Relaxed structures: P6/mmm YCu5(10-10) on F-43m ZnS(110)

4 cells of YCu5(10-10) on 4 of ZnS(110), with [1-213] along [1-1-2]; the film is strained by +4.1% and −2.2% in the plane and −0.5% along its normal. The learned potential PET-MAD placed the film on the substrate, for up to three pairs of terminations. DFT then relaxed up to 6 Å on each side of the interface, with the rest of the substrate held and the rest of the film rigid, and the same atoms of each slab alone.

The interface (60 Cu, 40 S, 12 Y and 40 Zn atoms), relaxed in r2SCAN+rVV10:
152
Lattice="3.7975 5.3705 0 -11.3925 5.3705 0 0 0 44.8" pbc="T T F"
S -7.597 4.121 7.235
S -3.799 4.121 7.235
S -0.002 4.121 7.235
S -7.597 9.491 7.235
Zn -5.699 3.067 7.8
Zn -1.902 3.068 7.8
Zn 1.896 3.068 7.8
Zn -5.699 8.438 7.8
Zn -7.593 5.366 9.175
Zn -3.796 5.366 9.175
Zn 0.002 5.366 9.175
Zn -7.593 10.737 9.175
S -1.898 1.343 9.277
S -9.493 6.714 9.277
S -5.695 6.714 9.277
S -1.898 6.714 9.277
S -7.594 4.047 11.134
S -3.796 4.047 11.134
S 0.001 4.047 11.134
S -7.594 9.418 11.134
Zn -5.695 2.696 11.183
Zn -1.898 2.696 11.183
Zn 1.9 2.696 11.183
Zn -5.695 8.066 11.183
Zn 0 0 13.054
S -1.899 1.343 13.054
Zn -7.595 5.37 13.054
Zn -3.797 5.37 13.054
Zn 0 5.371 13.054
S -9.494 6.713 13.054
S -5.696 6.713 13.054
S -1.899 6.713 13.054
Zn -5.696 2.685 14.953
Zn -1.899 2.685 14.953
Zn 1.899 2.685 14.953
S -7.595 4.028 14.953
S -3.797 4.028 14.953
S 0 4.028 14.953
Zn -5.696 8.056 14.953
S -7.595 9.398 14.953
Zn 0 0 16.851
S -1.899 1.343 16.851
Zn -7.595 5.37 16.851
Zn -3.797 5.37 16.851
Zn 0 5.371 16.851
S -9.494 6.713 16.851
S -5.696 6.713 16.851
S -1.899 6.713 16.851
Zn -5.696 2.685 18.75
Zn -1.899 2.685 18.75
Zn 1.899 2.685 18.75
S -7.595 4.028 18.75
S -3.797 4.028 18.75
S 0 4.028 18.75
Zn -5.696 8.056 18.75
S -7.595 9.398 18.75
Zn 0.023 0.034 20.625
Zn -3.832 5.366 20.631
Zn 0.052 5.426 20.625
S -5.738 6.641 20.581
S -1.916 6.67 20.625
S -1.85 1.41 20.687
Zn -7.639 5.315 20.677
S -9.486 6.734 20.697
S -7.567 9.322 22.433
Zn -1.841 2.894 22.485
S -7.632 3.887 22.522
S -3.888 3.994 22.488
Zn -5.707 7.886 22.492
Zn 1.823 2.731 22.595
S 0.064 4.241 22.598
Zn -1.902 7.877 22.582
S -5.911 6.492 24.382
Zn -7.927 5.106 24.509
Zn -6.819 9.896 24.504
S -2.001 2.017 24.616
S -1.864 6.668 24.616
Zn -4.325 4.481 24.707
Zn 0.661 5.246 24.733
S -9.738 7.09 24.686
Cu -3.844 2.126 26.101
Cu 1.144 3.41 26.298
Y -1.804 4.458 26.296
Cu -4.791 6.083 26.413
Y -7.496 7.504 26.36
Y -2.852 8.463 26.428
Y -0.664 0.727 26.483
Cu -9.275 4.589 26.451
Cu -4.241 4.02 27.683
Cu 0.564 5.355 27.659
Cu -9.763 6.776 27.945
Cu -5.171 8.007 27.966
Cu -2.55 2.322 28.394
Cu -0.145 3.005 28.431
Cu -3.464 6.322 28.448
Cu -1.083 7.016 28.395
Cu 2.256 3.733 28.505
Cu -8.183 5.023 28.539
Cu -6.763 9.787 28.548
Cu -5.845 5.676 28.565
Cu -1.8 4.68 29.119
Cu -6.54 3.316 29.224
Cu -7.482 7.397 29.242
Cu -0.879 0.695 29.258
Cu -1.346 2.7 30.608
Y -4.156 3.993 30.589
Y 0.549 5.351 30.594
Cu -2.259 6.682 30.603
Cu -7.015 5.354 30.661
Y -9.869 6.708 30.676
Y -5.108 8.04 30.698
Cu -7.984 9.398 30.654
Cu -0.852 0.663 32.058
Cu -6.549 3.348 32.058
Cu -1.802 4.691 32.058
Cu -7.498 7.376 32.058
Cu -2.514 2.341 32.775
Cu -0.14 3.013 32.775
Cu 2.233 3.684 32.775
Cu -8.21 5.027 32.775
Cu -5.836 5.698 32.775
Cu -3.463 6.369 32.775
Cu -1.09 7.041 32.775
Cu -6.786 9.726 32.775
Cu -4.176 4.018 33.467
Cu 0.57 5.36 33.467
Cu -9.873 6.703 33.467
Cu -5.126 8.045 33.467
Y -0.853 0.661 34.92
Cu -3.701 2.004 34.894
Y -6.549 3.346 34.92
Cu 1.046 3.347 34.894
Cu -9.398 4.689 34.894
Y -1.802 4.689 34.92
Cu -4.651 6.032 34.894
Y -7.499 7.374 34.92
Cu -4.176 4.017 36.473
Cu 0.571 5.359 36.473
Cu -9.873 6.702 36.473
Cu -5.126 8.044 36.473
Cu -2.476 2.352 36.954
Cu -0.182 2.993 36.953
Cu 2.271 3.694 36.954
Cu -8.172 5.037 36.954
Cu -5.878 5.678 36.953
Cu -3.426 6.38 36.954
Cu -1.131 7.021 36.953
Cu -6.827 9.706 36.953
Cu -0.855 0.658 37.612
Cu -6.551 3.344 37.612
Cu -1.804 4.686 37.612
Cu -7.5 7.372 37.612

The strained slab of P6/mmm YCu5(10-10) alone (60 Cu and 12 Y atoms), relaxed in r2SCAN+rVV10:
72
Lattice="3.7975 5.3705 0 -11.3925 5.3705 0 0 0 25.6" pbc="T T F"
Y -0.86 0.651 7.2
Cu -3.708 1.994 7.202
Y -6.558 3.329 7.2
Cu 1.032 3.333 7.202
Cu -9.406 4.678 7.202
Y -1.81 4.67 7.202
Cu -4.661 6.02 7.202
Y -7.507 7.357 7.201
Cu -4.187 4.008 8.575
Cu 0.563 5.351 8.574
Cu -9.881 6.693 8.576
Cu -5.134 8.035 8.575
Cu -2.508 2.335 9.27
Cu -0.164 2.996 9.272
Cu 2.239 3.677 9.268
Cu -8.204 5.019 9.269
Cu -5.86 5.681 9.271
Cu -3.457 6.362 9.268
Cu -1.113 7.023 9.27
Cu -6.81 9.707 9.269
Cu -0.861 0.651 9.991
Cu -6.559 3.336 9.992
Cu -1.811 4.68 9.995
Cu -7.508 7.364 9.992
Cu -1.337 2.664 11.422
Y -4.184 4.002 11.426
Cu -7.033 5.349 11.421
Y 0.564 5.347 11.426
Y -9.88 6.69 11.427
Cu -2.286 6.693 11.421
Y -5.133 8.03 11.426
Cu -7.982 9.377 11.421
Cu -0.862 0.651 12.836
Cu -6.558 3.336 12.836
Cu -1.811 4.679 12.836
Cu -7.507 7.364 12.836
Cu -2.523 2.329 13.553
Cu -0.15 3.001 13.553
Cu 2.224 3.672 13.553
Cu -8.219 5.014 13.553
Cu -5.846 5.686 13.553
Cu -3.472 6.357 13.553
Cu -1.099 7.028 13.553
Cu -6.795 9.714 13.553
Cu -4.186 4.005 14.245
Cu 0.561 5.348 14.245
Cu -9.882 6.691 14.245
Cu -5.135 8.033 14.245
Y -0.863 0.649 15.699
Cu -3.711 1.992 15.672
Y -6.559 3.334 15.699
Cu 1.036 3.334 15.672
Cu -9.407 4.677 15.672
Y -1.812 4.677 15.699
Cu -4.66 6.02 15.672
Y -7.508 7.362 15.699
Cu -4.186 4.004 17.251
Cu 0.561 5.347 17.251
Cu -9.882 6.69 17.251
Cu -5.135 8.032 17.251
Cu -2.486 2.34 17.732
Cu -0.191 2.981 17.731
Cu 2.261 3.682 17.732
Cu -8.182 5.025 17.732
Cu -5.887 5.666 17.731
Cu -3.435 6.367 17.732
Cu -1.141 7.009 17.731
Cu -6.837 9.694 17.731
Cu -0.864 0.646 18.39
Cu -6.56 3.331 18.39
Cu -1.813 4.674 18.39
Cu -7.51 7.359 18.39

The interface (60 Cu, 40 S, 12 Y and 40 Zn atoms), relaxed in r2SCAN+rVV10:
152
Lattice="3.7975 5.3705 0 -11.3925 5.3705 0 0 0 43.2" pbc="T T F"
S -7.597 4.121 6.633
S -3.799 4.121 6.633
S -0.002 4.121 6.633
S -7.597 9.491 6.633
Zn -5.699 3.067 7.198
Zn -1.902 3.068 7.198
Zn 1.896 3.068 7.198
Zn -5.699 8.438 7.198
Zn -7.593 5.366 8.573
Zn -3.796 5.366 8.573
Zn 0.002 5.366 8.573
Zn -7.593 10.737 8.573
S -1.898 1.343 8.674
S -9.493 6.714 8.674
S -5.695 6.714 8.674
S -1.898 6.714 8.674
S -7.594 4.047 10.531
S -3.796 4.047 10.531
S 0.001 4.047 10.531
S -7.594 9.418 10.531
Zn -5.695 2.696 10.581
Zn -1.898 2.696 10.581
Zn 1.9 2.696 10.581
Zn -5.695 8.066 10.581
Zn 0 0 12.451
S -1.899 1.343 12.451
Zn -7.595 5.37 12.451
Zn -3.797 5.37 12.451
Zn 0 5.371 12.451
S -9.494 6.713 12.451
S -5.696 6.713 12.451
S -1.899 6.713 12.451
Zn -5.696 2.685 14.35
Zn -1.899 2.685 14.35
Zn 1.899 2.685 14.35
S -7.595 4.028 14.35
S -3.797 4.028 14.35
S 0 4.028 14.35
Zn -5.696 8.056 14.35
S -7.595 9.398 14.35
Zn 0 0 16.249
S -1.899 1.343 16.249
Zn -7.595 5.37 16.249
Zn -3.797 5.37 16.249
Zn 0 5.371 16.249
S -9.494 6.713 16.249
S -5.696 6.713 16.249
S -1.899 6.713 16.249
Zn -5.696 2.685 18.148
Zn -1.899 2.685 18.148
Zn 1.899 2.685 18.148
S -7.595 4.028 18.148
S -3.797 4.028 18.148
S 0 4.028 18.148
Zn -5.696 8.056 18.148
S -7.595 9.398 18.148
Zn -7.646 5.388 20.03
Zn -3.816 5.384 20.017
S -5.731 6.679 20.021
S -1.889 6.661 19.966
S -1.867 1.329 20.056
Zn -11.35 5.357 20.086
Zn 0.026 5.361 20.069
S -9.501 6.767 20.075
Zn -5.686 2.685 21.776
S -7.67 3.893 21.813
Zn -1.853 2.702 21.916
S -3.8 3.993 21.858
Zn 1.911 2.783 21.962
S -0.009 4.107 22.031
Zn -5.787 7.905 21.982
S -7.545 9.429 22.033
S -1.998 6.776 23.68
Zn -3.799 5.288 23.755
Zn -7.369 4.606 23.926
S -5.803 6.531 23.873
S -9.608 6.917 23.872
S -2.062 1.597 23.975
Zn -0.191 5.191 24.118
Zn -7.038 10.387 24.149
Cu -2.543 3.592 25.234
Cu 2.164 5.003 25.255
Cu -7.944 6.491 25.323
Cu -3.346 7.771 25.292
Cu 1.613 2.675 25.929
Cu -0.816 1.988 26.003
Cu -1.819 5.933 26.026
Cu -5.042 9.445 25.992
Cu 0.605 6.698 26.128
Cu -7.486 8.839 26.061
Cu -6.57 4.652 26.248
Cu -4.1 5.273 26.192
Cu -5.759 7.082 26.448
Cu -0.077 4.316 26.501
Cu -4.877 2.984 26.664
Cu -10.517 5.704 26.685
Cu 0.377 2.363 28.084
Y -2.461 3.693 28.087
Y 2.26 5.001 28.094
Cu -0.598 6.348 28.139
Cu -6.214 9.038 28.128
Cu -5.336 5.077 28.204
Y -8.149 6.479 28.158
Y -3.441 7.71 28.151
Cu -10.545 5.702 29.526
Cu -4.842 3.027 29.566
Cu -0.103 4.351 29.552
Cu -5.786 7.067 29.623
Cu -0.81 2.019 30.276
Cu 1.563 2.691 30.276
Cu -6.506 4.704 30.276
Cu -4.133 5.376 30.276
Cu -1.759 6.047 30.276
Cu 0.614 6.718 30.276
Cu -7.456 8.732 30.276
Cu -5.082 9.404 30.276
Cu -2.471 3.697 30.993
Cu 2.275 5.04 30.993
Cu -8.168 6.383 30.993
Cu -3.421 7.725 30.993
Cu -1.997 1.684 32.397
Y -4.846 3.031 32.399
Cu -7.693 4.369 32.397
Y -0.099 4.374 32.399
Y -10.542 5.716 32.399
Cu -2.946 5.712 32.397
Y -5.796 7.059 32.399
Cu -8.642 8.397 32.397
Cu -2.474 3.696 33.823
Cu 2.273 5.038 33.823
Cu -8.17 6.381 33.823
Cu -3.423 7.724 33.823
Cu -0.822 2.015 34.54
Cu 1.567 2.693 34.532
Cu -6.518 4.7 34.54
Cu -4.129 5.378 34.532
Cu -1.771 6.043 34.54
Cu 0.618 6.72 34.532
Cu -7.468 8.728 34.54
Cu -5.078 9.406 34.532
Cu -4.841 3.027 35.237
Cu -0.094 4.37 35.237
Cu -10.537 5.712 35.237
Cu -5.79 7.055 35.237
Cu 0.376 2.355 36.601
Y -2.469 3.695 36.615
Cu -5.321 5.041 36.601
Y 2.278 5.038 36.615
Y -8.165 6.38 36.615
Cu -0.574 6.383 36.601
Y -3.419 7.723 36.615
Cu -6.27 9.069 36.601

The strained slab of P6/mmm YCu5(10-10) alone (60 Cu and 12 Y atoms), relaxed in r2SCAN+rVV10:
72
Lattice="3.7975 5.3705 0 -11.3925 5.3705 0 0 0 25.6" pbc="T T F"
Cu -2.47 3.689 7.23
Cu 2.277 5.032 7.23
Cu -8.167 6.374 7.231
Cu -3.419 7.717 7.23
Cu -0.844 2.001 7.867
Cu 1.601 2.693 7.866
Cu -6.541 4.686 7.867
Cu -4.096 5.379 7.866
Cu -1.794 6.028 7.867
Cu 0.651 6.721 7.866
Cu -7.49 8.713 7.867
Cu -5.045 9.406 7.867
Cu -4.843 3.019 8.322
Cu -0.096 4.361 8.323
Cu -10.539 5.704 8.322
Cu -5.792 7.046 8.325
Cu 0.378 2.348 9.919
Y -2.47 3.692 9.901
Cu -5.318 5.033 9.919
Y 2.277 5.037 9.901
Y -8.167 6.379 9.901
Cu -0.571 6.376 9.919
Y -3.418 7.72 9.901
Cu -6.267 9.061 9.919
Cu -4.842 3.019 11.347
Cu -0.095 4.362 11.347
Cu -10.539 5.704 11.347
Cu -5.792 7.047 11.347
Cu -0.808 2.013 12.05
Cu 1.566 2.684 12.05
Cu -6.504 4.698 12.05
Cu -4.131 5.369 12.05
Cu -1.757 6.04 12.05
Cu 0.616 6.712 12.05
Cu -7.453 8.726 12.05
Cu -5.08 9.397 12.05
Cu -2.469 3.691 12.767
Cu 2.278 5.033 12.767
Cu -8.165 6.376 12.767
Cu -3.418 7.719 12.767
Cu -1.995 1.677 14.172
Y -4.844 3.024 14.173
Cu -7.691 4.363 14.172
Y -0.097 4.367 14.173
Y -10.54 5.71 14.173
Cu -2.944 5.705 14.172
Y -5.793 7.052 14.173
Cu -8.64 8.39 14.172
Cu -2.472 3.689 15.597
Cu 2.275 5.032 15.597
Cu -8.168 6.375 15.597
Cu -3.421 7.717 15.597
Cu -0.82 2.009 16.314
Cu 1.57 2.686 16.306
Cu -6.516 4.694 16.314
Cu -4.127 5.371 16.306
Cu -1.769 6.037 16.314
Cu 0.62 6.714 16.306
Cu -7.465 8.722 16.314
Cu -5.076 9.399 16.306
Cu -4.839 3.021 17.012
Cu -0.092 4.363 17.012
Cu -10.535 5.706 17.012
Cu -5.788 7.048 17.012
Cu 0.378 2.349 18.375
Y -2.467 3.688 18.39
Cu -5.318 5.034 18.375
Y 2.28 5.031 18.39
Y -8.163 6.374 18.39
Cu -0.571 6.377 18.375
Y -3.416 7.716 18.39
Cu -6.268 9.062 18.375
